Relaxed structures from a DFT study of the L12 Al3Sc(111) / about 10 Å of melt-quenched TiN / L12 Al3Sc(111) junction

They can include metastable forms and reference structures, such as a clean host or a free molecule. Learned potentials proposed many of the starting structures, and made any amorphous part.

The stack (90 Al, 39 N, 30 Sc and 39 Ti atoms), relaxed in r2SCAN under constraints:
198
Lattice="10.0101 0 0 -5.005 8.669 0 0 0 45" pbc="T T F"
Al 1.668 0 6.5
Sc 6.673 0 6.5
Al -0.834 1.445 6.5
Al 4.171 1.445 6.5
Sc 1.668 2.89 6.5
Al 6.673 2.89 6.5
Al -0.834 4.335 6.5
Al 4.171 4.335 6.5
Sc -3.337 5.779 6.5
Al 1.668 5.779 6.5
Al -0.834 7.224 6.5
Al 4.171 7.224 6.5
Sc 3.337 0 8.859
Al 8.342 0 8.859
Al 0.834 1.445 8.859
Al 5.839 1.445 8.859
Sc -1.668 2.89 8.859
Al 3.337 2.89 8.859
Al 0.834 4.335 8.859
Al 5.839 4.335 8.859
Al -1.668 5.779 8.859
Sc 3.337 5.779 8.859
Al -4.171 7.224 8.859
Al 0.834 7.224 8.859
Al 7.502 1.443 11.222
Al 2.498 1.452 11.248
Al 0.007 2.894 11.248
Sc 5 2.894 11.218
Al -2.5 4.339 11.231
Sc 0.003 5.793 11.231
Al -2.501 7.219 11.233
Al 2.5 7.229 11.249
Sc 5 8.654 11.203
Al 4.997 0.005 11.258
Al 2.498 4.334 11.269
Al 4.988 5.774 11.256
Al -0.825 1.434 13.499
Al 6.665 2.895 13.514
Al -3.335 8.643 13.52
Al 4.184 1.47 13.576
Al 4.191 4.301 13.625
Al -0.82 4.383 13.565
Al 1.649 5.798 13.59
Al -0.805 7.189 13.618
Al 4.177 7.253 13.615
Sc 6.678 0.025 13.721
Sc 6.658 5.773 13.687
Sc 1.686 2.895 13.792
Al 0.753 1.257 15.818
Sc 3.258 0.052 15.925
Sc 8.314 2.82 15.868
Al 0.747 4.435 15.966
Sc 3.294 5.768 15.991
Al -1.821 5.806 16.132
Al 5.858 7.129 16.089
Al 5.871 1.398 16.204
Al 5.742 4.494 16.231
Al 0.789 7.28 16.184
Al 3.166 8.626 16.254
Al 2.906 2.844 16.624
N -0.703 1.306 17.034
N 6.52 2.982 17.027
N 4.168 1.506 17.149
N -0.842 4.289 17.092
N 1.578 5.792 17.225
N -0.913 7.196 17.201
N 4.066 4.335 17.34
N 6.53 0.015 17.427
N 6.628 5.759 17.488
N 1.79 2.785 18.203
Ti -0.111 5.697 18.324
Ti 5.054 8.52 18.252
Ti 5.014 2.917 18.362
Ti 4.88 0.147 18.523
Ti 7.551 4.213 18.496
Ti -0.174 2.535 18.559
Ti 2.326 7.292 18.631
Ti -2.414 7.084 18.703
Ti 2.29 4.53 18.908
Ti 5.057 5.574 19.049
Ti 2.406 1.37 19.495
N 4.062 7.482 19.594
N 8.012 2.65 19.675
N -1.423 5.631 19.794
N 0.427 1.053 19.909
N 4.934 1.771 19.914
Ti 8.275 0.791 20.493
Ti -0.836 3.942 20.82
Ti 0.476 6.415 20.819
N 1.789 7.952 20.836
Ti -4.514 7.931 20.893
Ti 6.406 3.077 20.957
N 2.09 4.753 20.951
N 5.134 5.16 21.046
Ti 3.721 3.547 21.12
Ti 3.235 6.375 21.07
Ti -2.755 5.922 21.256
Ti 4.848 0.534 21.446
N 2.827 1.609 21.451
Ti 0.795 1.774 21.907
N -0.876 7.15 22.093
N 9.107 0.547 22.245
N -2.393 4.226 22.191
N 6.391 1.546 22.428
N 0.08 3.437 22.546
N -3.756 7.111 22.635
Ti 2.037 4.814 22.993
Ti 2.344 8.222 23.014
Ti 8.111 2.468 23.119
Ti 4.971 5.41 23.055
N 3.394 6.546 23.187
N 3.809 3.767 23.308
Ti -0.801 5.213 23.261
Ti 3.063 1.995 23.384
Ti -2.063 7.839 23.391
N 1.269 1.191 23.811
Ti 5.032 8.325 23.759
Ti 5.655 1.304 24.361
Ti 0.521 3.001 24.509
N 0.877 4.995 24.588
N 3.718 0.695 24.675
N -1.583 6.503 24.739
N -1.366 3.538 24.774
N 1.391 8.192 24.907
N 5.656 5.087 24.959
Ti 4.127 3.963 25.413
Ti 1.899 0.74 25.695
Ti 6.919 3.738 25.683
Ti 1.818 6.326 25.688
N 5.416 2.571 25.823
Ti -3.409 6.64 25.765
Ti -0.59 7.943 25.787
N 5.161 8.085 25.797
Ti 8.29 0.067 25.923
Ti -0.678 5.102 25.876
N 2.861 5.003 26.839
N 0.234 6.555 27.036
N -2.29 7.974 27.019
Al 0.776 2.278 27.787
Al 3.48 6.521 27.94
Sc 5.776 2.184 27.99
Al 3.327 3.625 28.136
Al -1.638 3.67 28.148
Al 5.967 5.136 28.141
Sc -4.234 8.07 28.128
Al 3.319 0.746 28.209
Al -1.589 6.56 28.165
Al 1.024 7.964 28.175
Sc 0.98 5.068 28.317
Al 8.344 0.887 28.384
Al 1.757 0.789 30.529
Al 6.77 3.708 30.508
Sc 4.261 5.143 30.541
Al -3.242 6.573 30.52
Al 1.801 6.615 30.53
Al 6.751 0.835 30.589
Al 4.307 2.241 30.566
Sc -0.709 2.276 30.6
Al 1.798 3.649 30.559
Al -0.743 5.14 30.58
Sc -0.728 8.024 30.607
Al 4.271 8.041 30.605
Al 0.091 0.797 32.948
Sc 2.603 2.238 32.905
Al 7.591 2.253 32.936
Al 5.109 3.693 32.934
Sc -2.402 5.141 32.905
Al 2.604 5.13 32.935
Al 5.101 6.573 32.939
Al -2.422 8.023 32.933
Sc 2.597 8.022 32.925
Al 5.104 0.806 32.955
Al 0.096 3.685 32.961
Al 0.099 6.583 32.95
Al 3.437 0.802 35.309
Al 8.442 0.802 35.309
Al 0.934 2.247 35.309
Sc 5.939 2.247 35.309
Al -1.568 3.692 35.309
Al 3.437 3.692 35.309
Sc 0.934 5.137 35.309
Al 5.939 5.137 35.309
Al -1.568 6.581 35.309
Al 3.437 6.581 35.309
Sc -4.071 8.026 35.309
Al 0.934 8.026 35.309
Al 1.768 0.802 37.668
Al 6.773 0.802 37.668
Sc -0.734 2.247 37.668
Al 4.271 2.247 37.668
Al 1.768 3.692 37.668
Al 6.773 3.692 37.668
Al -0.734 5.137 37.668
Sc 4.271 5.137 37.668
Al -3.237 6.581 37.668
Al 1.768 6.581 37.668
Sc -0.734 8.026 37.668
Al 4.271 8.026 37.668

The stack (90 Al, 39 N, 30 Sc and 39 Ti atoms), relaxed in r2SCAN under constraints:
198
Lattice="10.0101 0 0 -5.005 8.669 0 0 0 45" pbc="T T F"
Al 1.668 0 6.5
Sc 6.673 0 6.5
Al -0.834 1.445 6.5
Al 4.171 1.445 6.5
Sc 1.668 2.89 6.5
Al 6.673 2.89 6.5
Al -0.834 4.335 6.5
Al 4.171 4.335 6.5
Sc -3.337 5.779 6.5
Al 1.668 5.779 6.5
Al -0.834 7.224 6.5
Al 4.171 7.224 6.5
Sc 3.337 0 8.859
Al 8.342 0 8.859
Al 0.834 1.445 8.859
Al 5.839 1.445 8.859
Sc -1.668 2.89 8.859
Al 3.337 2.89 8.859
Al 0.834 4.335 8.859
Al 5.839 4.335 8.859
Al -1.668 5.779 8.859
Sc 3.337 5.779 8.859
Al -4.171 7.224 8.859
Al 0.834 7.224 8.859
Al 4.986 0.002 11.234
Sc 9.997 0.012 11.211
Al 7.502 1.449 11.217
Al 2.514 1.455 11.214
Al -0.001 2.894 11.227
Al -2.485 4.309 11.229
Al 2.51 4.346 11.242
Al 4.998 5.78 11.216
Al -2.501 7.23 11.212
Al 2.484 7.216 11.218
Sc 5.012 2.895 11.287
Sc -0.004 5.776 11.3
Al 1.739 0.037 13.504
Sc -3.302 5.726 13.534
Al 4.073 7.178 13.521
Sc 6.63 0.02 13.566
Al 9.164 1.455 13.58
Sc 1.681 2.904 13.57
Al -0.846 7.247 13.637
Al 4.178 1.456 13.699
Al 6.647 2.864 13.714
Al -0.789 4.342 13.719
Al 4.158 4.346 13.652
Al 1.658 5.781 13.755
Al 5.808 7.26 15.446
Al 0.836 1.383 15.848
Al 3.33 8.629 15.857
Al 3.307 2.809 15.996
Al 5.919 4.304 16.033
Al 0.946 7.303 15.975
Sc -1.613 2.808 16.128
Al -1.582 5.728 16.068
Al 5.848 1.407 16.187
Al 0.917 4.255 16.184
Sc -1.76 8.561 16.334
Sc 3.57 5.795 16.409
N -0.389 6.743 17.231
N 2.486 7.534 17.172
N 4.466 3.758 17.282
N -2.721 4.812 17.301
Ti -4.651 8.091 17.779
N -2.753 7.84 18.173
N 8.487 2.585 18.316
Ti 0.547 2.392 18.388
N 4.733 6.359 18.406
Ti 3.904 2.04 18.51
Ti 6.582 3.261 18.46
Ti 1.42 6.46 18.475
Ti -1.051 4.578 18.596
Ti 7.758 0.695 18.721
Ti -3.335 6.059 19.032
Ti 3.752 4.676 19.086
Ti -0.942 7.617 19.128
N -0.154 0.466 19.326
N 2.314 2.911 19.478
N 1.203 8.135 19.483
N -0.028 5.743 19.879
Ti 1.863 0.207 19.957
N 7.389 4.381 20.012
N 3.807 0.766 20.117
N 2.607 5.789 20.275
Ti 4.24 7.115 20.273
N -2.414 7.128 20.629
Ti 5.751 1.052 20.659
Ti 1.118 4.173 20.669
N 7.652 1.326 20.94
Ti -0.48 1.486 20.988
Ti 5.664 4.344 20.952
Ti 1.127 6.93 21.074
Ti 3.341 2.493 21.311
Ti -1.488 5.458 21.351
N -0.505 3.49 21.751
N 5.224 6.205 21.798
N 1.586 0.962 21.877
N 5.328 2.709 21.957
Ti -1.551 8.265 22.127
N 0.518 8.408 22.233
Ti 7.648 2.897 22.349
N 2.246 3.777 22.352
Ti 3.35 5.504 22.395
Ti -4.609 8.107 22.639
Ti 2.622 8.664 22.763
Ti 0.84 2.486 22.984
N 9.198 1.164 23.264
Ti 5.244 1.378 23.386
Ti 6.27 5.468 23.414
N -1.783 6.255 23.39
N 2.253 6.657 23.627
Ti 0.167 6.71 23.81
N 3.851 0.174 24.222
N 7.02 3.63 24.229
N 4.4 4.943 24.235
N -4.114 7.479 24.393
N 6.697 0.584 24.495
N 1.257 2.143 24.817
N 0.338 4.994 24.838
Ti 2.508 5.037 24.903
Ti 0.072 0.551 25.213
Ti -1.694 4.972 25.203
Ti -2.328 7.647 25.206
Ti 2.974 1.745 25.417
Ti 7.772 2.066 25.38
Ti 5.241 3.544 25.471
Ti 2.595 7.769 25.499
Ti 5.025 6.266 25.69
Ti 5.249 0.433 25.808
Ti 0.325 3.406 25.886
N 3.033 6.089 26.504
N 8.471 0.46 26.745
N 3.43 3.251 26.678
N -1.479 3.503 26.782
N 5.982 4.836 26.806
N 3.465 0.387 26.854
N 6.047 1.978 26.959
Al 6.878 3.471 27.849
Al 1.819 0.405 27.886
Al 4.298 1.91 27.935
Al -3.197 6.211 27.89
Al 1.726 6.238 27.925
Al 4.365 7.792 27.934
Al 6.889 0.455 27.966
Sc 4.173 4.863 28.031
Sc -0.623 1.893 28.11
Al 1.893 3.272 28.071
Al -0.653 4.762 28.111
Sc -0.735 7.564 28.139
Al 5.171 3.341 30.336
Al 0.176 0.424 30.403
Al 5.168 0.442 30.38
Sc 2.688 1.877 30.419
Al 7.648 1.894 30.371
Sc -2.345 4.777 30.399
Al 2.624 4.775 30.402
Al 5.161 6.211 30.412
Al -2.38 7.665 30.405
Sc 2.668 7.662 30.375
Al 0.156 3.312 30.468
Al 0.157 6.237 30.481
Sc 5.996 1.893 32.727
Al 3.506 0.436 32.786
Al 8.5 0.446 32.772
Al 1.003 1.885 32.803
Al -1.51 3.331 32.788
Al 3.506 3.344 32.778
Sc 0.998 4.776 32.779
Al 5.994 4.78 32.775
Al -1.511 6.22 32.797
Al 3.498 6.227 32.787
Sc -4.012 7.672 32.753
Al 1.003 7.673 32.788
Al 1.829 0.443 35.15
Al 6.834 0.443 35.15
Sc -0.674 1.888 35.15
Al 4.331 1.888 35.15
Al 1.829 3.333 35.15
Al 6.834 3.333 35.15
Al -0.674 4.778 35.15
Sc 4.331 4.778 35.15
Al -3.176 6.222 35.15
Al 1.829 6.222 35.15
Sc -0.674 7.667 35.15
Al 4.331 7.667 35.15
Al 0.16 0.443 37.509
Al 5.166 0.443 37.509
Sc 2.663 1.888 37.509
Al 7.668 1.888 37.509
Al 0.16 3.333 37.509
Al 5.166 3.333 37.509
Sc -2.342 4.778 37.509
Al 2.663 4.778 37.509
Al 0.16 6.222 37.509
Al 5.166 6.222 37.509
Al -2.342 7.667 37.509
Sc 2.663 7.667 37.509

The stack (90 Al, 39 N, 30 Sc and 39 Ti atoms), relaxed in r2SCAN under constraints:
198
Lattice="10.0101 0 0 -5.005 8.669 0 0 0 45" pbc="T T F"
Al 1.668 0 6.5
Sc 6.673 0 6.5
Al -0.834 1.445 6.5
Al 4.171 1.445 6.5
Sc 1.668 2.89 6.5
Al 6.673 2.89 6.5
Al -0.834 4.335 6.5
Al 4.171 4.335 6.5
Sc -3.337 5.779 6.5
Al 1.668 5.779 6.5
Al -0.834 7.224 6.5
Al 4.171 7.224 6.5
Sc 3.337 0 8.859
Al 8.342 0 8.859
Al 0.834 1.445 8.859
Al 5.839 1.445 8.859
Sc -1.668 2.89 8.859
Al 3.337 2.89 8.859
Al 0.834 4.335 8.859
Al 5.839 4.335 8.859
Al -1.668 5.779 8.859
Sc 3.337 5.779 8.859
Al -4.171 7.224 8.859
Al 0.834 7.224 8.859
Al 5.031 0.019 11.203
Al 2.519 1.431 11.24
Al 0.025 2.874 11.192
Al 2.512 4.342 11.236
Al 7.495 4.33 11.225
Sc 0.003 5.773 11.203
Al -2.522 7.22 11.214
Al 2.505 7.229 11.247
Sc 10.004 0.004 11.257
Al 7.519 1.457 11.267
Sc 5.004 2.893 11.282
Al 5.007 5.786 11.252
Al -0.817 4.207 13.443
Al -0.856 7.331 13.421
Sc 6.625 0.018 13.632
Sc 1.705 2.847 13.582
Sc -3.283 5.788 13.648
Al 1.639 5.802 13.622
Al -3.398 8.665 13.62
Al 9.16 1.436 13.681
Al 4.175 1.474 13.667
Al 6.629 2.9 13.709
Al 4.121 4.395 13.674
Al 4.114 7.193 13.706
Al -1.078 5.804 15.484
Al 1.189 4.3 15.915
Sc -1.741 8.572 15.911
Al 8.419 0.053 15.958
Sc -1.614 3.122 16.047
Al 5.629 4.468 15.982
Al 5.686 7.235 16.024
Al 3.448 2.925 16.128
Al 0.796 1.556 16.214
Al 5.809 1.367 16.308
Al 1.066 7.265 16.302
N -0.835 6.925 16.979
N 0.198 3.181 17.286
N 6.685 3.929 17.436
Ti -2.501 5.839 17.675
Sc 3.276 6.098 17.969
Ti 0.149 5.33 18.109
N 1.342 7.12 18.368
Ti -0.41 8.203 18.516
Ti 7.411 0.141 18.574
Ti 1.844 2.889 18.599
Ti 4.925 3.588 18.68
Ti -3.929 8.089 18.708
Ti 7.752 3.24 18.883
N 4.143 8.002 18.9
N -1.478 4.99 19.281
N 1.223 1.234 19.404
N 3.695 2.383 19.649
N 1.402 4.652 19.582
N 4.355 5.23 19.607
N 7.684 1.459 19.979
N 6.282 3.356 20.182
Ti -0.48 1.213 20.343
Ti 5.63 1.429 20.418
Ti -1.78 6.611 20.445
Ti 1.072 6.873 20.529
N -3.699 6.992 20.459
Ti 2.782 0.931 20.569
Ti 4.22 7.042 20.614
N -0.571 8.359 20.588
Ti -0.192 4.261 20.736
Ti 2.958 4.524 20.82
Ti 5.752 4.939 21.096
Ti 7.571 2.699 21.705
N -0.347 2.657 21.804
N -0.367 5.918 21.832
N 2.574 6.37 21.848
N 4.591 8.626 21.822
N 4.246 3.955 22.24
N 6.285 1.303 22.457
Ti 4.666 0.101 22.614
N 2.359 0.512 22.61
Ti -3.8 7.47 22.572
Ti 2.778 8.248 22.648
Ti 3.003 2.447 22.889
Ti 0.219 1.39 23.121
Ti -1.829 5.203 23.081
Ti 0.841 6.312 23.43
Ti 3.834 5.583 23.452
Ti 5.502 3.281 23.615
N 7.534 3.438 23.689
N 4.615 7.311 23.966
N -2.676 6.686 24.121
Ti 7.289 1.489 24.307
N -0.478 7.807 24.344
N -0.317 4.968 24.459
N 1.962 2.234 24.568
N 2.307 5.545 24.626
Ti 2.637 0.097 24.674
N 2.102 8.209 24.733
N 5.005 4.663 24.942
N -0.813 1.555 24.993
N 5.733 2.136 25.35
Ti -1.213 3.436 25.296
Ti 1.35 4.097 25.317
Ti 5.886 6.485 25.338
Ti 4.046 8.331 25.507
Ti -1.182 6.336 25.58
Ti 5.316 0.242 25.784
Ti 3.772 2.552 25.766
Ti 0.865 1.642 26.128
Ti 1.937 6.795 26.103
N -3.9 8.39 26.099
Ti 6.193 3.952 26.318
N 3.697 0.88 26.954
N 2.083 3.229 27.033
N 3.669 6.743 27.032
N -1.897 3.612 27.069
N -3.344 5.917 27.123
N 6.589 0.177 27.449
Sc -2.529 7.885 27.769
Al 0 3.56 27.885
Sc 2.661 4.897 28.227
Al 0.128 6.323 28.175
Al 5.105 6.301 28.231
Sc 7.578 1.936 28.299
Al 2.692 2 28.339
Al -2.336 4.927 28.393
Al 2.774 7.778 28.437
Al 5.03 0.592 28.451
Al 0.12 0.723 28.566
Al 5.103 3.42 28.6
Al -0.696 7.766 30.589
Al 1.853 0.553 30.682
Al 1.828 3.47 30.707
Al 6.837 3.477 30.739
Sc -0.645 4.879 30.653
Al 4.34 4.923 30.71
Al -3.15 6.372 30.692
Al 1.824 6.361 30.663
Sc 4.346 7.811 30.738
Al 6.83 0.596 30.832
Al -0.692 2.039 30.753
Sc 4.316 2.011 30.801
Al 3.486 0.554 33.103
Al 8.501 0.586 33.107
Sc 1.005 2.026 33.074
Al 6.002 2.016 33.127
Al -1.512 3.468 33.1
Al 3.488 3.483 33.104
Al 0.988 4.911 33.084
Sc 5.997 4.916 33.078
Al -1.513 6.348 33.068
Al 3.491 6.357 33.096
Al -4.003 7.799 33.094
Sc 0.981 7.782 33.07
Al 0.161 0.575 35.466
Al 5.166 0.575 35.466
Al 2.664 2.02 35.466
Sc 7.669 2.02 35.466
Al 0.161 3.465 35.466
Al 5.166 3.465 35.466
Al -2.341 4.91 35.466
Sc 2.664 4.91 35.466
Al 0.161 6.355 35.466
Al 5.166 6.355 35.466
Sc -2.341 7.8 35.466
Al 2.664 7.8 35.466
Al 1.83 0.575 37.825
Al 6.835 0.575 37.825
Al -0.673 2.02 37.825
Sc 4.332 2.02 37.825
Al 1.83 3.465 37.825
Al 6.835 3.465 37.825
Sc -0.673 4.91 37.825
Al 4.332 4.91 37.825
Al -3.175 6.355 37.825
Al 1.83 6.355 37.825
Al -0.673 7.8 37.825
Sc 4.332 7.8 37.825

One of the parted halves (54 Al, 39 N, 18 Sc and 39 Ti atoms), relaxed in r2SCAN with the first 24 atoms held:
150
Lattice="10.0101 0 0 -5.005 8.669 0 0 0 45" pbc="T T F"
Al 1.668 0 6.5
Sc 6.673 0 6.5
Al -0.834 1.445 6.5
Al 4.171 1.445 6.5
Sc 1.668 2.89 6.5
Al 6.673 2.89 6.5
Al -0.834 4.335 6.5
Al 4.171 4.335 6.5
Sc -3.337 5.779 6.5
Al 1.668 5.779 6.5
Al -0.834 7.224 6.5
Al 4.171 7.224 6.5
Sc 3.337 0 8.859
Al 8.342 0 8.859
Al 0.834 1.445 8.859
Al 5.839 1.445 8.859
Sc -1.668 2.89 8.859
Al 3.337 2.89 8.859
Al 0.834 4.335 8.859
Al 5.839 4.335 8.859
Al -1.668 5.779 8.859
Sc 3.337 5.779 8.859
Al -4.171 7.224 8.859
Al 0.834 7.224 8.859
Al 7.502 1.443 11.218
Al 0.006 2.895 11.243
Sc 4.997 2.89 11.223
Al -2.5 4.338 11.231
Sc 0.001 5.794 11.23
Al -2.502 7.219 11.234
Al 2.499 7.229 11.245
Sc 5 8.654 11.204
Al 4.994 0.005 11.26
Al 2.499 1.449 11.253
Al 2.496 4.334 11.262
Al 4.989 5.773 11.252
Al -0.826 1.44 13.49
Al 6.666 2.898 13.508
Al -3.33 8.642 13.529
Al 4.186 1.472 13.607
Al 4.192 4.304 13.616
Al -0.819 4.386 13.567
Al 1.646 5.798 13.581
Al -0.813 7.195 13.624
Al 4.18 7.257 13.61
Sc 6.676 0.026 13.701
Sc 6.654 5.771 13.685
Sc 1.693 2.897 13.776
Al 0.768 1.277 15.805
Sc 8.305 2.808 15.864
Sc 3.253 0.05 15.975
Al 0.76 4.394 15.977
Sc 3.304 5.763 15.963
Al -1.819 5.789 16.13
Al 5.867 7.11 16.109
Al 5.838 1.389 16.235
Al 5.746 4.474 16.225
Al 0.778 7.266 16.158
Al 3.18 8.627 16.208
Al 2.961 2.847 16.587
N -0.696 1.298 17.008
N 6.515 2.963 17.023
N -0.846 4.27 17.089
N 4.149 1.492 17.244
N 1.569 5.775 17.182
N -0.906 7.175 17.205
N 4.092 4.333 17.332
N 6.547 0.001 17.358
N 6.653 5.728 17.471
N 1.775 2.831 18.104
Ti -4.898 8.544 18.229
Ti -0.11 5.681 18.313
Ti 5.036 2.918 18.404
Ti -0.133 2.54 18.521
Ti 7.563 4.2 18.493
Ti 4.954 0.054 18.62
Ti 2.293 7.285 18.561
Ti -2.399 7.062 18.701
Ti 2.352 4.538 18.828
Ti 5.024 5.708 18.948
Ti 2.527 1.439 19.387
N 4.006 7.568 19.516
N 8.07 2.64 19.612
N -1.464 5.595 19.807
N 0.562 1.021 19.871
N 5.012 1.691 19.911
Ti 8.379 0.806 20.387
N 1.701 8.024 20.738
Ti -0.88 3.921 20.816
N 2.167 4.711 20.826
Ti 0.312 6.496 20.767
Ti 5.434 7.87 20.919
N 5.034 5.619 21.016
Ti 3.122 6.443 20.999
Ti 6.498 2.696 21.06
Ti 3.872 3.627 21.063
N 2.919 1.716 21.348
Ti -2.811 5.918 21.299
Ti 4.644 0.419 21.432
Ti 0.932 1.809 21.814
N 9.177 0.592 22.173
N 7.537 4.146 22.155
N -0.953 7.077 22.18
N 0.098 3.426 22.505
N -3.76 7.176 22.713
N 5.973 1.465 22.752
Ti 1.936 4.752 22.801
Ti 2.345 8.427 22.827
Ti 4.855 5.594 23.01
Ti 8.223 2.375 23.088
N 3.797 3.828 23.126
N 3.03 6.531 23.146
Ti 3.315 1.909 23.335
Ti -0.901 5.109 23.333
Ti -2.052 7.779 23.571
N 1.513 1.242 23.708
Ti -4.853 8.548 23.74
Ti 0.621 2.98 24.468
N 0.856 5.051 24.463
Ti 5.736 1.173 24.72
N 3.797 0.566 24.84
N -1.306 3.445 24.84
N 5.673 5.134 24.814
N -1.685 6.437 24.972
Ti 2.089 6.389 25.142
N 2.054 8.44 25.102
Ti 4.115 4 25.153
Ti 8.609 1.05 25.638
Ti 6.917 3.797 25.551
Ti 1.885 0.925 25.749
N 5.03 8.266 25.738
Ti -3.626 6.739 25.778
N 5.352 2.711 25.864
Ti -0.5 5.111 25.915
N 3.052 5.176 26.277
Ti -0.982 7.872 26.279
N 0.638 6.658 26.773
Al 1.621 8.316 27.101
N -2.734 8.126 27.175
Al 2.463 3.607 27.323
Al 0.173 2.57 27.513
Sc 5.269 2.295 27.825
Sc 5.146 8.276 27.894
Al 3.226 6.001 28.008
Al -2.108 4.176 28.11
Al 5.644 5.339 28.321
Al 7.943 1.533 28.379
Al 2.659 0.952 28.486
Sc 0.42 5.708 28.573
Al -2.33 6.939 28.716

One of the parted halves (36 Al and 12 Sc atoms), relaxed in r2SCAN with the first 24 atoms held:
48
Lattice="10.0101 0 0 -5.005 8.669 0 0 0 45" pbc="T T F"
Al 3.437 0.802 35.309
Al 8.442 0.802 35.309
Al 0.934 2.247 35.309
Sc 5.939 2.247 35.309
Al -1.568 3.692 35.309
Al 3.437 3.692 35.309
Sc 0.934 5.137 35.309
Al 5.939 5.137 35.309
Al -1.568 6.581 35.309
Al 3.437 6.581 35.309
Sc -4.071 8.026 35.309
Al 0.934 8.026 35.309
Al 1.768 0.802 37.668
Al 6.773 0.802 37.668
Sc -0.734 2.247 37.668
Al 4.271 2.247 37.668
Al 1.768 3.692 37.668
Al 6.773 3.692 37.668
Al -0.734 5.137 37.668
Sc 4.271 5.137 37.668
Al -3.237 6.581 37.668
Al 1.768 6.581 37.668
Sc -0.734 8.026 37.668
Al 4.271 8.026 37.668
Al 1.754 0.776 30.47
Al 6.76 0.829 30.47
Al 4.304 2.247 30.471
Al 1.754 3.718 30.47
Al 6.76 3.666 30.47
Al -0.702 5.136 30.471
Al -3.25 6.608 30.469
Al 1.754 6.555 30.469
Al 4.304 8.027 30.471
Sc -0.733 2.247 30.613
Sc 4.273 5.137 30.613
Sc -0.732 8.026 30.613
Al 0.117 0.774 32.908
Al 5.123 0.831 32.908
Al 7.578 2.247 32.912
Al 0.118 3.72 32.908
Al 5.123 3.664 32.908
Al 2.573 5.137 32.912
Al 0.118 6.553 32.908
Al 5.123 6.61 32.908
Al -2.432 8.026 32.912
Sc 2.604 2.247 32.954
Sc -2.401 5.137 32.954
Sc 2.604 8.026 32.954

One of the parted halves (54 Al, 39 N, 18 Sc and 39 Ti atoms), relaxed in r2SCAN with the first 24 atoms held:
150
Lattice="10.0101 0 0 -5.005 8.669 0 0 0 45" pbc="T T F"
Al 0.161 0.575 35.466
Al 5.166 0.575 35.466
Al 2.664 2.02 35.466
Sc 7.669 2.02 35.466
Al 0.161 3.465 35.466
Al 5.166 3.465 35.466
Al -2.341 4.91 35.466
Sc 2.664 4.91 35.466
Al 0.161 6.355 35.466
Al 5.166 6.355 35.466
Sc -2.341 7.8 35.466
Al 2.664 7.8 35.466
Al 1.83 0.575 37.825
Al 6.835 0.575 37.825
Al -0.673 2.02 37.825
Sc 4.332 2.02 37.825
Al 1.83 3.465 37.825
Al 6.835 3.465 37.825
Sc -0.673 4.91 37.825
Al 4.332 4.91 37.825
Al -3.175 6.355 37.825
Al 1.83 6.355 37.825
Al -0.673 7.8 37.825
Sc 4.332 7.8 37.825
Al -0.334 5.78 15.208
Sc -2.161 8.03 15.753
Al 3.906 8.624 15.8
Sc -1.233 3.013 15.898
Al 5.423 6.527 15.934
Al 1.616 3.885 16.151
Al 1.407 7.514 16.155
Al 5.171 4.036 16.601
N 6.987 3.348 16.918
N -1.041 6.703 16.865
Al 5.997 1.576 17.028
Al 3.424 1.997 17.014
Al 0.842 1.296 17.068
N 0.205 3.105 17.362
Ti -2.509 5.479 17.362
Ti 0.117 5.299 17.99
Sc 3.141 5.733 18.122
N 1.313 7.02 18.124
Ti -0.439 8.128 18.294
Ti -4.004 7.693 18.626
Ti 2.501 8.556 18.566
N 4.115 7.6 18.781
Ti 7.591 3.061 18.869
N 1.177 0.979 19.044
Ti 1.538 3.01 18.973
N -1.634 4.868 19.102
Ti 4.436 3.117 19.291
N 1.284 4.853 19.681
N 4.21 5.052 19.825
N 7.829 1.315 19.919
Ti -0.366 1.224 20.325
N 6.132 3.088 20.284
Ti -1.82 6.507 20.273
Ti 2.739 0.711 20.416
Ti 5.857 1.035 20.387
Ti 1.013 6.779 20.446
N -0.574 8.249 20.419
N -3.736 6.894 20.461
N 2.827 2.631 20.57
Ti 4.164 6.956 20.642
Ti -0.397 4.217 20.654
Ti 2.779 4.571 21.027
Ti 5.725 4.818 21.104
Ti 7.573 2.58 21.702
N -0.264 2.627 21.774
N -0.458 5.967 21.766
N 4.591 8.574 21.785
N 2.516 6.412 21.924
N 4.257 3.988 22.349
N 6.294 1.153 22.447
N 2.424 0.404 22.461
Ti -3.803 7.401 22.525
Ti -0.382 8.615 22.527
Ti 2.989 2.375 22.702
Ti 2.805 8.22 22.697
Ti -1.843 5.146 23.013
Ti 0.2 1.299 23.118
Ti 0.831 6.222 23.332
Ti 3.827 5.565 23.532
N 7.531 3.371 23.624
Ti 5.508 3.276 23.653
N 4.622 7.32 23.975
N -2.658 6.632 24.07
Ti 7.275 1.461 24.32
N -0.439 7.747 24.314
N -0.324 4.891 24.355
N 1.982 2.15 24.463
Ti 2.643 0.058 24.574
N 2.284 5.545 24.69
N 2.12 8.221 24.791
N -0.818 1.528 24.996
N 4.998 4.654 24.968
Ti 1.333 4.015 25.132
N 5.708 2.124 25.344
Ti -1.245 3.408 25.264
Ti 5.92 6.472 25.317
Ti -1.147 6.286 25.522
Ti 4.052 8.31 25.542
Ti 5.281 0.22 25.779
Ti 3.75 2.52 25.753
N -3.856 8.365 26.042
Ti 0.882 1.616 26.073
Ti 1.905 6.788 26.089
Ti 6.161 3.96 26.377
N 3.694 0.895 26.975
N 2.057 3.233 26.971
N -1.903 3.624 27.04
N -3.368 5.906 27.134
N 3.64 6.737 27.05
N 6.569 0.199 27.467
Sc -2.534 7.881 27.723
Al 0.045 3.608 27.755
Sc 2.669 4.891 28.197
Al 0.117 6.34 28.173
Al 5.089 6.312 28.236
Sc 7.588 1.948 28.288
Al 2.662 2.007 28.316
Al -2.318 4.933 28.388
Al 2.749 7.782 28.438
Al 5.02 0.616 28.46
Al 0.126 0.736 28.55
Al 5.089 3.413 28.625
Sc -0.643 4.876 30.647
Al -0.698 7.768 30.587
Al 1.851 0.55 30.677
Al -0.687 2.036 30.75
Al 1.829 3.47 30.695
Al 6.843 3.478 30.74
Al 4.339 4.927 30.717
Al -3.149 6.373 30.695
Al 1.825 6.355 30.657
Sc 4.343 7.813 30.734
Al 6.829 0.6 30.833
Sc 4.31 2.011 30.814
Al 3.485 0.552 33.105
Al 8.502 0.586 33.105
Sc 1.007 2.027 33.071
Al 6.004 2.016 33.13
Al -1.51 3.468 33.099
Al 3.487 3.485 33.106
Al 0.987 4.911 33.081
Sc 5.999 4.914 33.081
Al -1.512 6.347 33.067
Al 3.492 6.358 33.094
Al -4.003 7.799 33.092
Sc 0.981 7.782 33.068
